Relaxed structures from a DFT study of interstitial F next to interstitial H in SiO2 (P3221)

They can include metastable forms and reference structures, such as a clean host or a free molecule. Learned potentials proposed many of the starting structures, and made any amorphous part.

A periodic cell (FHO96Si48, charge +1, net moment 1 μB), relaxed in r2SCAN:
146
Lattice="-12.2978 4.2601 0 -2.4596 -12.7802 0 7.3787 4.2601 10.8319" pbc="T T T"
Si -6.035 -10.482 0.001
Si -8.527 -6.269 0.012
Si -8.502 2.25 0.008
O -4.562 -10.212 0.645
O -12.021 -6.203 0.572
O -9.564 -1.796 0.636
O -4.608 -1.771 0.634
O -12.006 2.412 0.601
O -7.04 2.492 0.632
O -2.172 -6.066 0.653
O -7.088 -5.993 0.682
O -2.152 -2.613 1.136
O -9.537 -6.814 1.154
O -4.63 -6.78 1.153
O -12.024 -2.574 1.166
O -7.083 -2.498 1.155
O -9.52 1.804 1.17
O -4.564 1.795 1.176
O -2.053 -10.27 1.493
H -1.757 -9.36 1.81
Si -11 -6.587 1.781
Si -6.071 -6.51 1.827
Si -1.166 -6.534 1.817
Si -8.541 -2.268 1.8
Si -3.581 -2.251 1.784
Si -11 1.981 1.788
Si -6.04 1.996 1.806
Si -3.679 -10.533 1.936
O -9.064 -3.649 2.448
O -11.47 0.578 2.43
O -6.565 0.607 2.435
O -11.521 -7.944 2.47
O -6.599 -7.89 2.47
O -1.723 -7.931 2.499
O -4.129 -3.58 2.506
O -1.492 0.765 2.462
O -10.978 -5.398 2.876
O -3.4 -1.054 2.855
O 1.315 -1.135 2.938
O -5.954 -5.402 2.999
O -1.08 -5.425 2.978
O -8.465 -1.136 2.951
O -5.997 3.108 2.975
O -3.778 -9.443 3.114
Si -7.537 -8.521 3.625
Si -10.037 -4.278 3.572
Si -0.124 -4.273 3.594
Si -5.091 -4.202 3.637
Si -7.529 0.009 3.592
Si -2.486 0.063 3.556
Si -10.037 4.245 3.618
Si -2.7 -8.405 3.744
O -10.999 -3.149 4.21
O -6.083 -3.073 4.219
O -1.045 -3.097 4.2
O -8.478 1.163 4.204
O -3.451 1.186 4.191
O 1.334 1.169 4.219
O -8.493 -7.392 4.262
O -3.508 -7.157 4.291
O -9.125 -4.905 4.75
O -1.554 -0.568 4.707
O -1.774 -9.132 4.833
O 0.785 -4.895 4.773
O -6.611 -0.583 4.789
O -9.134 3.628 4.804
O -4.141 3.65 4.795
O -4.179 -4.725 4.873
Si -1.06 -1.962 5.347
Si -8.576 -6.266 5.415
Si 1.275 -6.301 5.39
Si -6.101 -1.98 5.409
Si 1.263 2.249 5.423
Si -8.537 2.251 5.398
Si -3.596 2.257 5.396
Si -3.614 -6.093 5.499
O -9.55 -1.855 6.012
O -4.616 -1.799 6.029
O 0.397 -1.765 5.999
O -7.06 2.507 5.994
O 2.731 2.499 6.031
O -7.114 -6.016 6.063
O -2.16 2.512 6.083
O -2.161 -5.881 6.151
O -2.081 -2.411 6.511
O -4.617 1.682 6.509
O 0.272 -6.782 6.563
O -4.619 -6.702 6.604
O -7.078 -2.494 6.586
O 2.817 -2.544 6.6
O 0.286 1.718 6.592
O -7.106 6.029 6.592
Si -3.543 -2.261 7.136
Si -6.099 -6.514 7.209
Si -8.555 -2.297 7.2
Si 1.345 -2.282 7.205
Si -6.07 1.967 7.151
Si -1.168 1.977 7.242
Si 3.726 2.015 7.214
Si -1.154 -6.506 7.256
O -3.913 -3.741 7.734
O -1.723 -7.899 7.836
O 0.778 -3.659 7.826
O -6.631 0.597 7.793
O -9.021 -3.68 7.887
O -1.71 0.59 7.863
O 3.219 0.63 7.861
O -4.107 4.886 7.883
O 3.763 -5.404 8.337
O -5.971 3.075 8.319
O -5.982 -5.353 8.356
O -3.542 -1.213 8.371
O 1.383 -1.17 8.378
O -1.089 3.086 8.414
O 3.768 3.161 8.354
O -1.034 -5.447 8.468
Si -4.87 -4.334 8.876
Si 2.296 -8.538 9.028
Si -0.111 -4.253 9.036
Si -7.567 -0.016 8.954
Si -2.633 -0.04 9.027
Si 2.3 -0.01 9.023
Si -5.069 4.217 9.001
Si -0.154 4.247 9.027
O -5.65 -2.891 9.24
O -6.033 5.348 9.616
O 1.427 -7.343 9.68
O -1.053 -3.108 9.665
O 3.837 -3.139 9.659
O -3.595 1.084 9.667
O 1.358 1.123 9.673
O -1.09 5.395 9.675
O -6.614 -0.698 10.078
O -4.094 -4.874 10.163
O 0.848 -4.827 10.204
O -1.708 -0.637 10.207
O 3.247 -0.63 10.182
O -4.171 3.589 10.189
O 0.804 3.645 10.179
O 5.629 3.553 10.194
F -7.012 -3.421 10.752
Si -6.111 -2.061 10.762
Si 3.75 -2.019 10.82
Si -3.641 2.209 10.83
Si 6.205 2.179 10.802
Si 1.307 2.254 10.828

A periodic cell (FHO96Si48), relaxed in r2SCAN:
146
Lattice="-12.2978 4.2601 0 -2.4596 -12.7802 0 7.3787 4.2601 10.8319" pbc="T T T"
Si -6.211 -10.531 0.015
Si -3.584 -6.269 0.035
Si -8.547 -6.24 0.012
Si -6.09 -1.981 0.018
Si -13.358 -6.832 0.244
O -7.056 -6.019 0.589
O -9.534 -1.828 0.595
O -7.121 2.56 0.61
O -2.145 -5.99 0.707
O -4.64 -1.71 0.66
O -12.075 2.325 0.723
O -2.448 -10.571 0.83
O -4.907 -10.096 0.827
O -12.014 -6.12 0.798
F -13.302 -8.254 0.976
O -2.236 -2.639 1.092
O -4.767 1.604 1.088
O -9.554 1.823 1.1
O -4.613 -6.764 1.178
O -9.493 -6.711 1.234
O -11.992 -2.539 1.171
O -7.082 -2.458 1.202
Si -3.736 -10.642 1.771
Si -6.087 -6.521 1.785
Si -1.134 -6.527 1.849
Si -8.56 -2.268 1.812
Si -3.635 -2.276 1.79
Si -10.974 1.969 1.84
Si -6.169 1.978 1.775
Si -10.937 -6.548 1.935
O -1.617 0.658 2.338
O -6.643 -7.897 2.408
O -4.207 -3.629 2.446
O -6.764 0.629 2.417
O -1.671 -7.905 2.482
O -9.054 -3.657 2.461
O -11.372 0.546 2.5
O -11.33 -7.942 2.646
O -3.444 -1.155 2.935
O -6.006 3.08 2.944
O -3.553 -9.668 3.04
O -6.049 -5.408 2.96
O -1.002 -5.425 3.019
O 1.427 -1.215 3.047
O -8.578 -1.148 2.979
O -10.918 -5.382 3.054
Si -2.515 0.02 3.529
Si -7.552 -8.536 3.577
Si -2.612 -8.513 3.642
Si -5.123 -4.261 3.611
Si -0.06 -4.276 3.647
Si -7.643 0.004 3.614
Si -9.954 -4.247 3.668
Si -9.972 4.235 3.669
O -8.503 -7.414 4.242
O -3.572 -7.365 4.237
O -1.004 -3.095 4.213
O -3.471 1.151 4.172
O 1.372 1.174 4.199
O -10.838 -3.085 4.346
O -6.055 -3.119 4.263
O -8.562 1.143 4.291
O -6.663 -0.612 4.742
O -1.551 -0.571 4.686
O -4.125 3.638 4.724
O -1.682 -9.12 4.818
O -8.997 -4.886 4.8
O -4.169 -4.871 4.765
O 0.825 -4.858 4.867
O -9.161 3.641 4.932
Si -3.586 2.254 5.345
Si -8.525 -6.3 5.412
Si -3.613 -6.246 5.396
Si -6.094 -1.97 5.399
Si -1.085 -1.962 5.361
Si 1.308 2.254 5.406
Si 1.355 -6.235 5.517
Si -8.577 2.246 5.473
O -7.044 -6.107 6.014
O -2.129 -6.027 5.983
O -4.615 -1.684 5.985
O -7.075 2.53 5.99
O -2.147 2.5 6.028
O 0.352 -1.757 6.062
O 2.765 2.478 6.061
O -9.513 -1.712 6.216
O -2.143 -2.428 6.491
O -4.61 1.729 6.484
O -4.57 -6.756 6.594
O 0.316 -6.745 6.645
O -7.038 -2.473 6.607
O 0.305 1.725 6.563
O -7.068 6.007 6.589
O 2.791 -2.547 6.688
Si -3.608 -2.232 7.126
Si -6.062 2.004 7.126
Si -6.048 -6.548 7.201
Si -1.179 -6.508 7.198
Si -1.153 1.994 7.194
Si 3.771 1.999 7.232
Si -8.466 -2.261 7.323
Si 1.306 -2.269 7.263
O -4.133 -3.65 7.687
O -6.645 0.628 7.725
O -1.697 -7.891 7.844
O -8.975 -3.669 7.916
O 0.728 -3.63 7.904
O -1.7 0.625 7.852
O 3.245 0.631 7.902
O -4.08 4.849 7.866
O -6.024 -5.385 8.323
O -1.207 -5.356 8.33
O -5.963 3.079 8.326
O -3.539 -1.171 8.352
O 1.362 -1.135 8.412
O -1.093 3.109 8.359
O 3.848 3.14 8.377
O 3.974 -5.468 8.546
Si -5.039 -4.24 8.887
Si -0.268 -4.245 9.019
Si -7.41 0.031 9.016
Si -2.616 -0.022 9.007
Si -5.05 4.227 8.995
Si -0.168 4.259 9.004
Si 2.349 -8.535 9.056
Si 2.312 -0.004 9.058
O -5.911 -3.031 9.524
O -6.007 5.363 9.611
O -1.114 5.388 9.648
O 1.452 -7.357 9.689
O 3.925 -3.151 9.729
O -1.185 -3.086 9.665
O -3.631 1.066 9.666
O 1.372 1.126 9.72
H -5.348 -0.083 9.855
O -4.074 -4.862 10.022
O -6.227 -0.433 10.055
O 0.593 -4.92 10.196
O -1.697 -0.596 10.2
O 3.264 -0.644 10.194
O -4.146 3.594 10.176
O 0.765 3.64 10.168
O 5.707 3.581 10.224
Si -3.631 2.217 10.825
Si 6.19 2.163 10.828
Si -1.177 6.557 10.762

A periodic cell (FHO96Si48, charge -2), relaxed in r2SCAN:
146
Lattice="-12.2978 4.2601 0 -2.4596 -12.7802 0 7.3787 4.2601 10.8319" pbc="T T T"
Si -8.546 -6.265 0
Si -10.994 -1.978 0
Si -6.027 -2.036 0.037
Si -8.498 2.261 0.025
Si -1.325 -2.066 0.12
O -2.15 -6.063 0.595
O -12.056 -5.962 0.625
O -9.53 -1.729 0.624
O -12.079 2.505 0.592
O -4.647 -10.225 0.661
O -7.1 -6.037 0.671
O -7.067 2.49 0.716
O -4.61 -1.911 0.763
O -2.168 -11.059 1.132
O -9.589 -6.739 1.137
O -7.092 -2.549 1.147
O -4.587 1.72 1.137
O -9.583 1.793 1.127
O -4.615 -6.718 1.156
O -11.986 -2.463 1.182
O -2.105 -2.704 1.426
Si -11.058 2.042 1.739
Si -3.633 -10.788 1.762
Si -11.05 -6.484 1.775
Si -6.073 -6.534 1.815
Si -1.167 -6.508 1.791
Si -8.538 -2.265 1.784
Si -6.009 1.965 1.817
Si -3.586 -2.335 1.935
O -11.558 -7.878 2.406
O -6.548 -7.939 2.443
O -1.654 -7.895 2.449
O -9.104 -3.639 2.401
O 0.734 -3.609 2.387
O -6.552 0.586 2.462
O -1.69 0.635 2.458
O -4.148 -3.676 2.639
O -3.506 -9.682 2.946
O -1.162 -5.361 2.926
O -8.448 -1.15 2.947
O 1.328 -1.11 2.925
O -10.972 -5.38 2.952
O -6.044 -5.436 2.998
O -3.549 -1.146 3.041
O -5.94 3.074 2.999
Si -0.217 -4.208 3.542
Si -7.492 -8.528 3.618
Si -2.598 -8.531 3.598
Si -10.014 -4.248 3.595
Si -7.51 -0.02 3.611
Si -2.609 0.023 3.623
Si -10.011 4.27 3.581
Si -5.143 -4.312 3.724
O -8.423 -7.364 4.215
O -3.555 -7.389 4.216
O -10.932 -3.09 4.23
O -1.122 -3.061 4.226
O -8.445 1.135 4.235
O -6.103 -3.176 4.341
O -3.54 1.16 4.293
O 1.397 1.16 4.271
O -9.04 -4.884 4.703
O 0.721 -4.831 4.682
O -9.056 3.62 4.71
O -1.679 -9.128 4.783
O -6.58 -0.635 4.774
O -1.636 -0.552 4.786
O -4.11 3.665 4.809
O -4.268 -4.964 4.915
Si -8.542 -6.251 5.4
Si 1.305 -6.178 5.35
Si -1.133 -1.953 5.398
Si -8.524 2.261 5.39
Si 1.342 2.284 5.439
Si -3.699 -6.371 5.466
Si -6.136 -2.02 5.474
Si -3.606 2.279 5.456
O -9.517 -1.513 5.853
O -7.077 -5.998 6.038
O 0.332 -1.756 6.036
O -7.066 2.508 6.037
O -2.261 -6.102 6.132
O -4.652 -1.806 6.083
O -2.153 2.524 6.111
O 2.769 2.565 6.092
O -4.727 -6.995 6.541
O 0.274 -6.641 6.499
O -7.125 5.966 6.473
O 2.777 -2.486 6.565
O -7.16 -2.43 6.634
O -2.136 -2.433 6.565
O -4.619 1.781 6.613
O 0.313 1.758 6.575
Si -8.707 -2.187 7.114
Si -6.135 -6.548 7.231
Si -1.143 -6.519 7.229
Si 1.322 -2.251 7.219
Si -3.594 -2.243 7.218
Si -6.098 1.995 7.229
Si -1.121 2.02 7.248
Si 3.813 2.1 7.277
O 2.776 -7.747 7.442
O -6.629 0.601 7.831
O 3.24 0.657 7.822
O -1.584 -7.916 7.908
O -4.004 -3.641 7.881
O 0.787 -3.623 7.869
O -1.659 0.64 7.886
O -4.325 4.932 7.915
O 3.664 -5.294 8.264
O -5.764 -5.468 8.352
O -1.105 -5.373 8.368
O -3.546 -1.108 8.368
O 1.393 -1.122 8.37
O -6.067 3.073 8.425
O -1.01 3.121 8.423
O 3.939 3.145 8.436
F -8.338 -5.328 8.505
Si 2.717 -8.497 9.034
Si -4.95 -4.278 9.022
Si -0.137 -4.27 9.036
Si -7.622 -0.018 8.959
Si -2.604 0.014 9.034
Si 2.341 0.037 8.992
Si -5.192 4.259 9.096
Si -0.057 4.254 9.074
H 3.784 -7.534 9.535
O 1.414 -7.396 9.589
O -5.897 -3.142 9.639
O 3.796 -3.102 9.635
O -1.081 -3.111 9.664
O -3.551 1.137 9.692
O 1.382 1.148 9.664
O -1.009 5.396 9.703
O 6.115 0.961 9.887
O -6.696 -0.685 10.107
O -4.024 -4.854 10.212
O 0.757 -4.897 10.208
O -1.666 -0.613 10.187
O 3.254 -0.598 10.17
O -4.133 3.64 10.16
O 0.844 3.633 10.261
O 5.208 3.465 10.591
Si 1.331 -6.341 10.746
Si -6.119 -2.031 10.777
Si 3.757 -1.99 10.8
